Relaxed surfaces of Ti4GaN2 (Cmcm)

Miller indices refer to the conventional cell with roughly a = 3.1 Å, b = 10.4 Å, c = 10.8 Å. A slab's termination, or an adsorbate's site, needn't be the most stable one. Unless it was free, the lattice is the bulk crystal's, which may come from another functional.

A (130) slab (8 Ga, 16 N and 32 Ti atoms), relaxed in r2SCAN:
56
Lattice="6.9662 0 0 0 10.7417 0 0 0 23.1422" pbc="T T F"
Ga 6.765 8.056 7.137
Ti 4.796 6.453 7.698
Ti 2.355 8.056 7.697
Ti 4.796 9.66 7.698
N 2.788 6.043 7.911
N 2.788 10.07 7.911
N 5.567 0.68 8.237
N 5.567 4.691 8.237
Ti 0.669 5.455 8.288
Ti 0.669 10.658 8.288
Ga 1.521 2.685 8.523
Ti 3.582 1.108 8.643
Ti 5.952 2.685 8.599
Ti 3.582 4.262 8.643
Ga 4.735 8.056 9.686
Ti 0.323 8.056 9.797
Ti 2.704 6.472 9.968
Ti 2.704 9.64 9.968
N 0.673 6.02 10.228
N 0.673 10.093 10.228
Ti 5.57 0.004 10.436
Ti 5.57 5.367 10.436
N 3.502 0.67 10.646
N 3.502 4.701 10.646
Ti 1.496 1.145 10.923
Ti 1.496 4.226 10.923
Ti 3.893 2.685 10.961
Ga 6.407 2.685 11.104
Ga 2.664 8.056 12.039
Ti 0.609 6.515 12.22
Ti 5.178 8.056 12.181
Ti 0.609 9.597 12.22
N 5.57 6.041 12.496
N 5.57 10.072 12.496
Ti 3.502 5.375 12.706
Ti 3.502 10.738 12.706
N 1.432 0.649 12.914
N 1.432 4.722 12.914
Ti 6.368 1.101 13.174
Ti 6.368 4.27 13.174
Ti 1.782 2.685 13.346
Ga 4.337 2.685 13.456
Ti 5.49 6.479 14.499
Ti 3.119 8.056 14.544
Ti 5.49 9.633 14.499
Ga 0.585 8.056 14.619
Ti 1.436 0.084 14.854
Ti 1.436 5.287 14.854
N 3.505 6.05 14.905
N 3.505 10.062 14.905
N 6.283 0.672 15.231
N 6.283 4.699 15.231
Ti 4.276 1.082 15.444
Ti 6.717 2.685 15.445
Ti 4.276 4.289 15.444
Ga 2.307 2.685 16.006

A (130) slab with H added as an adsorbate (8 Ga, 1 H, 16 N and 32 Ti atoms), relaxed in r2SCAN with the first 32 atoms held:
57
Lattice="6.9662 0 0 0 10.7417 0 0 0 23.1422" pbc="T T F"
Ga 6.765 8.056 5.887
Ti 4.796 6.453 6.448
Ti 2.355 8.056 6.447
Ti 4.796 9.66 6.448
N 2.788 6.043 6.661
N 2.788 10.07 6.661
N 5.567 0.68 6.987
N 5.567 4.691 6.987
Ti 0.669 5.455 7.038
Ti 0.669 10.658 7.038
Ga 1.521 2.685 7.273
Ti 5.952 2.685 7.349
Ti 3.582 1.108 7.393
Ti 3.582 4.262 7.393
Ga 4.735 8.056 8.436
Ti 0.323 8.056 8.547
Ti 2.704 6.472 8.718
Ti 2.704 9.64 8.718
N 0.673 6.02 8.978
N 0.673 10.093 8.978
Ti 5.57 0.004 9.186
Ti 5.57 5.367 9.186
N 3.502 0.67 9.396
N 3.502 4.701 9.396
Ti 1.496 1.145 9.673
Ti 3.893 2.685 9.711
Ti 1.496 4.226 9.673
Ga 6.407 2.685 9.854
Ga 2.664 8.056 10.789
Ti 5.178 8.056 10.931
Ti 0.609 6.515 10.97
Ti 0.609 9.597 10.97
N 5.57 6.04 11.254
N 5.57 10.072 11.254
Ti 3.504 0.005 11.463
Ti 3.504 5.366 11.463
N 1.427 0.648 11.668
N 1.428 4.722 11.668
Ti 6.363 1.106 11.924
Ti 6.364 4.265 11.924
Ti 1.774 2.685 12.07
Ga 4.319 2.687 12.179
Ti 5.484 6.472 13.258
Ti 3.117 8.056 13.304
Ti 5.482 9.64 13.258
Ga 0.586 8.057 13.368
Ti 1.453 0.103 13.614
Ti 1.455 5.267 13.614
N 3.504 6.039 13.659
N 3.502 10.073 13.659
N 6.295 0.662 13.961
N 6.298 4.709 13.961
Ti 4.286 1.121 14.203
Ti 6.698 2.685 14.241
Ti 4.289 4.25 14.207
Ga 2.242 2.686 14.7
H 5.038 2.682 15.192

A (130) slab with H added as an adsorbate (8 Ga, 1 H, 16 N and 32 Ti atoms), relaxed in r2SCAN with the first 32 atoms held:
57
Lattice="6.9662 0 0 0 10.7417 0 0 0 23.1422" pbc="T T F"
Ga 6.765 8.056 5.887
Ti 4.796 6.453 6.448
Ti 2.355 8.056 6.447
Ti 4.796 9.66 6.448
N 2.788 6.043 6.661
N 2.788 10.07 6.661
N 5.567 0.68 6.987
N 5.567 4.691 6.987
Ti 0.669 5.455 7.038
Ti 0.669 10.658 7.038
Ga 1.521 2.685 7.273
Ti 5.952 2.685 7.349
Ti 3.582 1.108 7.393
Ti 3.582 4.262 7.393
Ga 4.735 8.056 8.436
Ti 0.323 8.056 8.547
Ti 2.704 6.472 8.718
Ti 2.704 9.64 8.718
N 0.673 6.02 8.978
N 0.673 10.093 8.978
Ti 5.57 0.004 9.186
Ti 5.57 5.367 9.186
N 3.502 0.67 9.396
N 3.502 4.701 9.396
Ti 1.496 1.145 9.673
Ti 3.893 2.685 9.711
Ti 1.496 4.226 9.673
Ga 6.407 2.685 9.854
Ga 2.664 8.056 10.789
Ti 5.178 8.056 10.931
Ti 0.609 6.515 10.97
Ti 0.609 9.597 10.97
N 5.575 6.046 11.265
N 5.575 10.067 11.265
Ti 3.51 5.373 11.452
Ti 3.51 10.739 11.452
N 1.434 0.648 11.66
N 1.434 4.723 11.66
Ti 6.371 1.109 11.92
Ti 6.371 4.261 11.92
Ti 1.78 2.685 12.091
Ga 4.337 2.685 12.199
Ti 5.487 6.502 13.281
Ga 0.624 8.055 13.312
Ti 3.163 8.055 13.303
Ti 5.487 9.609 13.281
Ti 1.446 0.073 13.589
Ti 1.446 5.296 13.59
N 3.478 6.002 13.625
N 3.479 10.109 13.625
N 6.279 0.671 13.971
N 6.279 4.697 13.972
Ti 4.28 1.09 14.187
Ti 6.726 2.684 14.189
Ti 4.279 4.279 14.188
H 4.891 8.056 14.192
Ga 2.31 2.684 14.757

A (130) slab with N added as an adsorbate (8 Ga, 17 N and 32 Ti atoms), relaxed in r2SCAN with the first 32 atoms held:
57
Lattice="6.9662 0 0 0 10.7417 0 0 0 23.1422" pbc="T T F"
Ga 6.765 8.056 5.887
Ti 4.796 6.453 6.448
Ti 2.355 8.056 6.447
Ti 4.796 9.66 6.448
N 2.788 6.043 6.661
N 2.788 10.07 6.661
N 5.567 0.68 6.987
N 5.567 4.691 6.987
Ti 0.669 5.455 7.038
Ti 0.669 10.658 7.038
Ga 1.521 2.685 7.273
Ti 5.952 2.685 7.349
Ti 3.582 1.108 7.393
Ti 3.582 4.262 7.393
Ga 4.735 8.056 8.436
Ti 0.323 8.056 8.547
Ti 2.704 6.472 8.718
Ti 2.704 9.64 8.718
N 0.673 6.02 8.978
N 0.673 10.093 8.978
Ti 5.57 0.004 9.186
Ti 5.57 5.367 9.186
N 3.502 0.67 9.396
N 3.502 4.701 9.396
Ti 1.496 1.145 9.673
Ti 3.893 2.685 9.711
Ti 1.496 4.226 9.673
Ga 6.407 2.685 9.854
Ga 2.664 8.056 10.789
Ti 5.178 8.056 10.931
Ti 0.609 6.515 10.97
Ti 0.609 9.597 10.97
N 5.569 6.033 11.251
N 5.569 10.079 11.251
Ti 3.498 5.379 11.448
Ti 3.498 10.733 11.449
N 1.415 0.656 11.68
N 1.415 4.715 11.68
Ti 6.35 1.115 11.945
Ti 6.35 4.256 11.945
Ti 1.768 2.685 12.067
Ga 4.301 2.686 12.181
Ti 5.449 6.497 13.241
Ti 5.449 9.615 13.241
Ti 3.068 8.056 13.295
Ga 0.553 8.056 13.39
Ti 1.473 0.123 13.636
Ti 1.473 5.247 13.636
N 3.484 6.066 13.649
N 3.484 10.046 13.649
N 6.277 0.646 13.93
N 6.277 4.725 13.93
Ti 4.312 1.12 14.256
Ti 4.312 4.251 14.257
Ti 6.557 2.686 14.396
Ga 2.107 2.685 14.701
N 4.757 2.685 15.251

A (130) slab with N added as an adsorbate (8 Ga, 17 N and 32 Ti atoms), relaxed in r2SCAN with the first 32 atoms held:
57
Lattice="6.9662 0 0 0 10.7417 0 0 0 23.1422" pbc="T T F"
Ga 6.765 8.056 5.887
Ti 4.796 6.453 6.448
Ti 2.355 8.056 6.447
Ti 4.796 9.66 6.448
N 2.788 6.043 6.661
N 2.788 10.07 6.661
N 5.567 0.68 6.987
N 5.567 4.691 6.987
Ti 0.669 5.455 7.038
Ti 0.669 10.658 7.038
Ga 1.521 2.685 7.273
Ti 5.952 2.685 7.349
Ti 3.582 1.108 7.393
Ti 3.582 4.262 7.393
Ga 4.735 8.056 8.436
Ti 0.323 8.056 8.547
Ti 2.704 6.472 8.718
Ti 2.704 9.64 8.718
N 0.673 6.02 8.978
N 0.673 10.093 8.978
Ti 5.57 0.004 9.186
Ti 5.57 5.367 9.186
N 3.502 0.67 9.396
N 3.502 4.701 9.396
Ti 1.496 1.145 9.673
Ti 3.893 2.685 9.711
Ti 1.496 4.226 9.673
Ga 6.407 2.685 9.854
Ga 2.664 8.056 10.789
Ti 5.178 8.056 10.931
Ti 0.609 6.515 10.97
Ti 0.609 9.597 10.97
N 5.587 10.095 11.244
N 5.566 6.038 11.256
Ti 3.499 5.376 11.425
Ti 3.519 0.006 11.45
N 1.47 0.673 11.701
N 1.409 4.718 11.668
Ti 6.425 1.13 11.944
Ti 6.338 4.244 11.916
Ga 4.347 2.63 12.174
Ti 1.846 2.741 12.31
Ti 5.522 9.603 13.222
Ti 5.44 6.423 13.278
Ti 3.119 8.081 13.277
Ga 0.574 8.04 13.376
Ti 1.444 0.043 13.628
Ti 1.431 5.381 13.584
N 3.458 6.059 13.6
N 3.548 10.059 13.631
N 6.158 4.69 13.946
N 6.347 0.669 13.973
Ti 3.956 4.17 14.144
Ti 4.409 1.041 14.174
Ti 6.884 2.83 14.28
N 1.86 3.706 14.385
Ga 2.372 2.072 15.235

A (130) slab (8 Ga, 16 N and 32 Ti atoms), relaxed in HSE06+D4 with the first 32 atoms held:
56
Lattice="6.9662 0 0 0 10.7417 0 0 0 23.1422" pbc="T T F"
Ga 6.765 8.056 5.887
Ti 4.796 6.453 6.448
Ti 2.355 8.056 6.447
Ti 4.796 9.66 6.448
N 2.788 6.043 6.661
N 2.788 10.07 6.661
N 5.567 0.68 6.987
N 5.567 4.691 6.987
Ti 0.669 5.455 7.038
Ti 0.669 10.658 7.038
Ga 1.521 2.685 7.273
Ti 5.952 2.685 7.349
Ti 3.582 1.108 7.393
Ti 3.582 4.262 7.393
Ga 4.735 8.056 8.436
Ti 0.323 8.056 8.547
Ti 2.704 6.472 8.718
Ti 2.704 9.64 8.718
N 0.673 6.02 8.978
N 0.673 10.093 8.978
Ti 5.57 0.004 9.186
Ti 5.57 5.367 9.186
N 3.502 0.67 9.396
N 3.502 4.701 9.396
Ti 1.496 1.145 9.673
Ti 3.893 2.685 9.711
Ti 1.496 4.226 9.673
Ga 6.407 2.685 9.854
Ga 2.664 8.056 10.789
Ti 5.178 8.056 10.931
Ti 0.609 6.515 10.97
Ti 0.609 9.597 10.97
N 5.577 6.056 11.223
N 5.577 10.057 11.223
Ti 3.501 5.382 11.427
Ti 3.501 10.731 11.427
N 1.435 0.65 11.631
N 1.435 4.721 11.631
Ti 6.369 1.078 11.88
Ti 6.369 4.293 11.88
Ti 1.775 2.685 12.039
Ga 4.357 2.685 12.178
Ti 5.491 6.471 13.213
Ti 5.491 9.641 13.213
Ga 0.591 8.056 13.332
Ti 3.129 8.056 13.277
Ti 1.427 0.092 13.551
Ti 1.427 5.279 13.551
N 3.522 6.058 13.617
N 3.522 10.055 13.617
N 6.289 0.676 13.925
N 6.289 4.695 13.925
Ti 4.288 1.07 14.142
Ti 6.7 2.685 14.092
Ti 4.288 4.301 14.142
Ga 2.324 2.685 14.665

A (130) slab with H added as an adsorbate (8 Ga, 1 H, 16 N and 32 Ti atoms), relaxed in HSE06+D4 with the first 32 atoms held:
57
Lattice="6.9662 0 0 0 10.7417 0 0 0 23.1422" pbc="T T F"
Ga 6.765 8.056 5.887
Ti 4.796 6.453 6.448
Ti 2.355 8.056 6.447
Ti 4.796 9.66 6.448
N 2.788 6.043 6.661
N 2.788 10.07 6.661
N 5.567 0.68 6.987
N 5.567 4.691 6.987
Ti 0.669 5.455 7.038
Ti 0.669 10.658 7.038
Ga 1.521 2.685 7.273
Ti 5.952 2.685 7.349
Ti 3.582 1.108 7.393
Ti 3.582 4.262 7.393
Ga 4.735 8.056 8.436
Ti 0.323 8.056 8.547
Ti 2.704 6.472 8.718
Ti 2.704 9.64 8.718
N 0.673 6.02 8.978
N 0.673 10.093 8.978
Ti 5.57 0.004 9.186
Ti 5.57 5.367 9.186
N 3.502 0.67 9.396
N 3.502 4.701 9.396
Ti 1.496 1.145 9.673
Ti 3.893 2.685 9.711
Ti 1.496 4.226 9.673
Ga 6.407 2.685 9.854
Ga 2.664 8.056 10.789
Ti 5.178 8.056 10.931
Ti 0.609 6.515 10.97
Ti 0.609 9.597 10.97
N 5.577 6.051 11.235
N 5.577 10.061 11.235
Ti 3.506 0.002 11.436
Ti 3.506 5.369 11.436
N 1.432 0.65 11.639
N 1.432 4.721 11.639
Ti 6.37 1.084 11.883
Ti 6.37 4.287 11.883
Ti 1.774 2.686 12.027
Ga 4.346 2.685 12.136
Ti 5.485 6.465 13.225
Ti 5.486 9.647 13.225
Ga 0.59 8.056 13.341
Ti 3.124 8.057 13.285
Ti 1.454 0.113 13.569
Ti 1.454 5.258 13.569
N 3.517 6.051 13.622
N 3.518 10.062 13.622
N 6.301 0.666 13.908
N 6.3 4.705 13.908
Ti 4.297 1.11 14.135
Ti 4.296 4.261 14.135
Ti 6.689 2.686 14.162
Ga 2.254 2.685 14.631
H 5.03 2.686 15.083

A (130) slab with N added as an adsorbate (8 Ga, 17 N and 32 Ti atoms), relaxed in HSE06+D4 with the first 32 atoms held:
57
Lattice="6.9662 0 0 0 10.7417 0 0 0 23.1422" pbc="T T F"
Ga 6.765 8.056 5.887
Ti 4.796 6.453 6.448
Ti 2.355 8.056 6.447
Ti 4.796 9.66 6.448
N 2.788 6.043 6.661
N 2.788 10.07 6.661
N 5.567 0.68 6.987
N 5.567 4.691 6.987
Ti 0.669 5.455 7.038
Ti 0.669 10.658 7.038
Ga 1.521 2.685 7.273
Ti 5.952 2.685 7.349
Ti 3.582 1.108 7.393
Ti 3.582 4.262 7.393
Ga 4.735 8.056 8.436
Ti 0.323 8.056 8.547
Ti 2.704 6.472 8.718
Ti 2.704 9.64 8.718
N 0.673 6.02 8.978
N 0.673 10.093 8.978
Ti 5.57 0.004 9.186
Ti 5.57 5.367 9.186
N 3.502 0.67 9.396
N 3.502 4.701 9.396
Ti 1.496 1.145 9.673
Ti 3.893 2.685 9.711
Ti 1.496 4.226 9.673
Ga 6.407 2.685 9.854
Ga 2.664 8.056 10.789
Ti 5.178 8.056 10.931
Ti 0.609 6.515 10.97
Ti 0.609 9.597 10.97
N 5.575 6.047 11.226
N 5.575 10.065 11.226
Ti 3.497 5.383 11.426
Ti 3.497 10.729 11.426
N 1.408 0.658 11.651
N 1.408 4.713 11.651
Ti 6.338 1.091 11.904
Ti 6.338 4.28 11.904
Ti 1.734 2.685 12.02
Ga 4.298 2.686 12.155
Ti 5.434 6.494 13.205
Ti 5.434 9.618 13.205
Ti 3.065 8.056 13.282
Ga 0.551 8.056 13.357
Ti 1.477 0.14 13.587
Ti 1.477 5.23 13.587
N 3.491 6.065 13.607
N 3.491 10.047 13.607
N 6.272 0.648 13.872
N 6.272 4.722 13.872
Ti 4.328 1.12 14.221
Ti 4.328 4.251 14.221
Ti 6.564 2.686 14.3
Ga 2.11 2.685 14.613
N 4.797 2.685 15.174
